Relaxed structures: F-43m ZnSe(110) on I4/mmm Ba2ZnN2(101)

5 cells of ZnSe(110) on 4 of Ba2ZnN2(101), with [1-12] along [1-1-1]; the film is strained by +2.6% and −2.7% in the plane and +0.1% along its normal. The learned potential PET-MAD placed the film on the substrate, for up to three pairs of terminations. DFT then relaxed up to 6 Å on each side of the interface, with the rest of the substrate held and the rest of the film rigid, and the same atoms of each slab alone.

The interface (48 Ba, 48 N, 50 Se and 74 Zn atoms), relaxed in r2SCAN+rVV10:
220
Lattice="2.0729 6.7816 0 -14.5102 6.7816 0 0 0 57.6" pbc="T T F"
Ba -4.145 2.487 7.164
Ba 0.001 2.487 7.164
Ba -10.363 9.268 7.164
Ba -6.218 9.268 7.164
N -8.291 4.718 8.325
N -4.145 4.718 8.325
N 0.001 4.718 8.325
Zn -12.437 6.517 8.346
Zn -8.291 6.517 8.346
Zn -4.145 6.517 8.346
Zn 0 6.517 8.346
N -10.363 11.5 8.325
N -2.074 1.563 8.63
N -12.438 8.344 8.63
N -8.292 8.344 8.63
N -4.147 8.344 8.63
Ba -6.219 3.998 9.851
Ba -2.073 3.998 9.851
Ba -12.438 10.78 9.851
Ba -8.292 10.78 9.851
Ba 0 0.941 10.998
Ba -10.365 7.723 10.998
Ba -6.219 7.723 10.998
Ba -2.073 7.723 10.998
N -4.151 3.298 11.929
N -0.005 3.298 11.929
N -10.369 10.08 11.929
N -6.224 10.08 11.929
Zn -8.292 5.069 12.374
Zn -4.146 5.069 12.374
Zn 0 5.069 12.374
Zn -10.364 11.851 12.374
N -12.437 6.806 12.931
N -8.292 6.806 12.931
N -4.146 6.806 12.931
N 0 6.806 12.931
Ba -2.073 2.525 13.734
Ba -12.437 9.307 13.734
Ba -8.291 9.307 13.734
Ba -4.146 9.307 13.734
Ba -10.364 6.345 14.961
Ba -6.219 6.345 14.961
Ba -2.073 6.345 14.961
Ba -12.437 13.127 14.961
N -4.146 2.065 15.764
N 0 2.065 15.764
N -10.364 8.846 15.764
N -6.219 8.846 15.764
Zn -4.146 3.802 16.321
Zn 0 3.802 16.321
Zn -10.364 10.583 16.321
Zn -6.219 10.583 16.321
N -8.291 5.539 16.879
N -4.146 5.539 16.879
N 0 5.539 16.879
N -10.364 12.32 16.879
Ba -2.073 1.258 17.682
Ba -12.437 8.04 17.682
Ba -8.292 8.04 17.682
Ba -4.146 8.04 17.682
Ba -10.364 5.078 18.908
Ba -6.219 5.078 18.908
Ba -2.073 5.078 18.908
Ba -12.437 11.86 18.908
N 0 0.797 19.711
N -10.364 7.579 19.711
N -6.219 7.579 19.711
N -2.073 7.579 19.711
Zn -4.146 2.534 20.269
Zn 0 2.534 20.269
Zn -10.364 9.316 20.269
Zn -6.219 9.316 20.269
N -8.292 4.271 20.826
N -4.146 4.271 20.826
N 0 4.271 20.826
N -10.364 11.053 20.826
Ba -12.437 6.773 21.629
Ba -8.292 6.773 21.629
Ba -4.146 6.773 21.629
Ba 0 6.773 21.629
Ba -6.219 3.811 22.855
Ba -2.073 3.811 22.855
Ba -12.437 10.592 22.855
Ba -8.292 10.592 22.855
N -10.364 6.312 23.658
N -6.219 6.312 23.658
N -2.073 6.312 23.658
N -12.437 13.094 23.658
Zn 0 1.267 24.216
Zn -10.364 8.049 24.216
Zn -6.219 8.049 24.216
Zn -2.073 8.049 24.216
N -4.14 3.032 24.66
N 0.013 3.027 24.678
N -10.362 9.806 24.681
N -6.227 9.814 24.659
Ba -4.151 5.434 25.633
Ba -8.288 5.454 25.589
Ba -10.366 12.231 25.6
Ba -0.008 5.427 25.655
Ba -4.13 9.152 26.738
Ba -2.075 2.376 26.773
Ba -12.44 9.166 26.801
Ba -8.299 9.186 26.763
N -10.365 4.934 27.809
N -6.175 4.832 27.865
N -12.527 11.603 27.924
N -2.101 4.769 27.991
Zn -10.349 6.734 28.242
Zn -6.187 6.654 28.209
N 0.005 1.652 28.322
Zn -2.084 6.601 28.279
Zn 2.012 6.636 28.27
N -2.068 8.403 28.273
N -6.213 8.453 28.255
N -10.343 8.531 28.422
Ba -8.319 4.012 29.323
Ba -4.181 3.89 29.449
Ba -10.381 10.864 29.418
Ba -0.024 3.85 29.535
Se -1.35 1.265 32.039
Se -2.996 6.64 32.06
Se -12.087 9.344 32.112
Se -6.668 5.21 32.169
Se -8.297 10.617 32.2
Zn -13.609 7.573 32.621
Zn -9.805 8.77 32.555
Zn -0.736 6.284 32.714
Zn -4.405 4.92 32.903
Zn -6.038 10.235 32.889
Zn -1.611 2.419 34.175
Zn -10.788 5.14 34.221
Zn -7.058 6.477 34.227
Zn -3.277 7.814 34.191
Zn -12.414 10.575 34.188
Se -11.036 12.636 34.24
Se -3.956 3.083 34.338
Se -0.242 4.5 34.254
Se -9.378 7.166 34.285
Se -5.611 8.47 34.384
Se -1.265 1.104 36.248
Se -12.061 9.245 36.243
Zn -4.32 4.49 36.319
Se -6.664 5.152 36.269
Zn -0.575 5.842 36.295
Se -2.916 6.511 36.261
Zn -13.444 7.199 36.288
Zn -9.733 8.555 36.296
Zn -6 9.922 36.331
Se -8.336 10.586 36.259
Zn -1.635 2.437 38.274
Se -3.964 3.108 38.273
Se -0.232 4.464 38.273
Zn -10.756 5.15 38.274
Zn -7.025 6.506 38.274
Se -9.353 7.177 38.273
Zn -3.293 7.863 38.274
Se -5.622 8.533 38.273
Zn -12.414 10.575 38.274
Se -11.011 12.602 38.273
Se -1.269 1.074 40.271
Zn -4.33 4.472 40.271
Se -6.658 5.143 40.271
Zn -0.599 5.828 40.271
Se -2.927 6.499 40.271
Zn -13.451 7.185 40.271
Zn -9.719 8.541 40.271
Se -12.048 9.212 40.271
Zn -5.988 9.897 40.271
Se -8.317 10.568 40.271
Zn -1.635 2.437 42.269
Se -3.964 3.108 42.269
Se -0.232 4.464 42.269
Zn -10.756 5.15 42.269
Zn -7.025 6.506 42.269
Se -9.353 7.177 42.269
Zn -3.293 7.863 42.269
Se -5.622 8.533 42.269
Zn -12.414 10.575 42.269
Se -11.011 12.602 42.269
Se -1.269 1.074 44.266
Zn -4.33 4.472 44.266
Se -6.658 5.143 44.266
Zn -0.599 5.828 44.266
Se -2.927 6.499 44.266
Zn -13.451 7.185 44.266
Zn -9.719 8.541 44.266
Se -12.048 9.212 44.266
Zn -5.988 9.897 44.266
Se -8.317 10.568 44.266
Zn -1.633 2.449 46.236
Zn -10.754 5.162 46.236
Zn -7.023 6.518 46.236
Zn -3.291 7.874 46.236
Zn -12.412 10.587 46.236
Se -3.967 3.124 46.278
Se -0.236 4.48 46.278
Se -9.356 7.193 46.278
Se -5.625 8.549 46.278
Se -11.015 12.618 46.278
Se -1.273 1.068 48.234
Se -6.663 5.136 48.234
Se -2.932 6.493 48.234
Se -12.052 9.206 48.234
Se -8.321 10.562 48.234
Zn -4.334 4.456 48.336
Zn -0.603 5.813 48.336
Zn -13.455 7.169 48.336
Zn -9.723 8.525 48.336
Zn -5.992 9.882 48.336
Zn -1.743 2.839 49.766
Zn -10.864 5.552 49.766
Zn -7.132 6.908 49.766
Zn -3.401 8.264 49.766
Zn -12.522 10.977 49.766
Se -3.992 3.224 50.404
Se -0.261 4.58 50.404
Se -9.382 7.293 50.404
Se -5.65 8.649 50.404
Se -11.04 12.719 50.404

The strained slab of F-43m ZnSe(110) alone (50 Se and 50 Zn atoms), relaxed in r2SCAN+rVV10:
100
Lattice="2.0729 6.7816 0 -14.5102 6.7816 0 0 0 32" pbc="T T F"
Se -1.273 1.198 6.866
Se -6.662 5.268 6.865
Se -2.931 6.622 6.865
Se -12.051 9.335 6.866
Se -8.32 10.692 6.865
Zn -4.413 4.882 7.503
Zn -0.682 6.239 7.504
Zn -13.534 7.596 7.505
Zn -9.802 8.951 7.503
Zn -6.071 10.308 7.503
Zn -1.614 2.43 8.935
Zn -10.734 5.142 8.934
Zn -7.003 6.498 8.934
Zn -3.272 7.854 8.934
Zn -12.393 10.568 8.934
Se -3.943 3.11 9.037
Se -0.211 4.467 9.037
Se -9.332 7.179 9.037
Se -5.601 8.535 9.037
Se -10.99 12.605 9.037
Se -1.247 1.097 10.992
Zn -4.302 4.491 11.034
Se -6.637 5.166 10.992
Zn -0.572 5.848 11.035
Se -2.905 6.522 10.993
Zn -13.424 7.204 11.035
Zn -9.691 8.56 11.034
Se -12.026 9.235 10.992
Zn -5.961 9.916 11.035
Se -8.294 10.592 10.992
Zn -1.609 2.442 13.005
Se -3.937 3.113 13.005
Se -0.206 4.469 13.005
Zn -10.73 5.155 13.005
Zn -6.998 6.511 13.005
Se -9.327 7.182 13.005
Zn -3.267 7.867 13.005
Se -5.596 8.538 13.005
Zn -12.388 10.58 13.005
Se -10.985 12.607 13.005
Se -1.243 1.078 15.002
Zn -4.304 4.476 15.002
Se -6.632 5.147 15.002
Zn -0.572 5.833 15.002
Se -2.901 6.504 15.002
Zn -13.424 7.189 15.002
Zn -9.693 8.546 15.002
Se -12.022 9.216 15.002
Zn -5.962 9.902 15.002
Se -8.29 10.572 15.002
Zn -1.609 2.442 17
Se -3.937 3.113 17
Se -0.206 4.469 17
Zn -10.73 5.155 17
Zn -6.998 6.511 17
Se -9.327 7.182 17
Zn -3.267 7.867 17
Se -5.596 8.538 17
Zn -12.388 10.58 17
Se -10.985 12.607 17
Se -1.243 1.078 18.997
Zn -4.304 4.476 18.997
Se -6.632 5.147 18.997
Zn -0.572 5.833 18.997
Se -2.901 6.504 18.997
Zn -13.424 7.189 18.997
Zn -9.693 8.546 18.997
Se -12.022 9.216 18.997
Zn -5.962 9.902 18.997
Se -8.29 10.572 18.997
Zn -1.607 2.454 20.967
Se -3.941 3.128 21.01
Se -0.209 4.485 21.01
Zn -10.728 5.166 20.967
Zn -6.996 6.523 20.967
Se -9.33 7.197 21.01
Zn -3.265 7.879 20.967
Se -5.599 8.554 21.01
Zn -12.386 10.592 20.967
Se -10.988 12.623 21.01
Se -1.247 1.072 22.965
Se -6.637 5.141 22.965
Se -2.906 6.497 22.965
Se -12.026 9.21 22.965
Se -8.295 10.566 22.965
Zn -4.308 4.461 23.067
Zn -0.577 5.817 23.067
Zn -13.428 7.173 23.067
Zn -9.697 8.53 23.067
Zn -5.966 9.886 23.067
Zn -1.717 2.843 24.497
Zn -10.837 5.556 24.497
Zn -7.106 6.912 24.497
Zn -3.375 8.269 24.497
Zn -12.496 10.981 24.497
Se -3.966 3.229 25.135
Se -0.235 4.585 25.135
Se -9.355 7.298 25.135
Se -5.624 8.654 25.135
Se -11.014 12.723 25.135
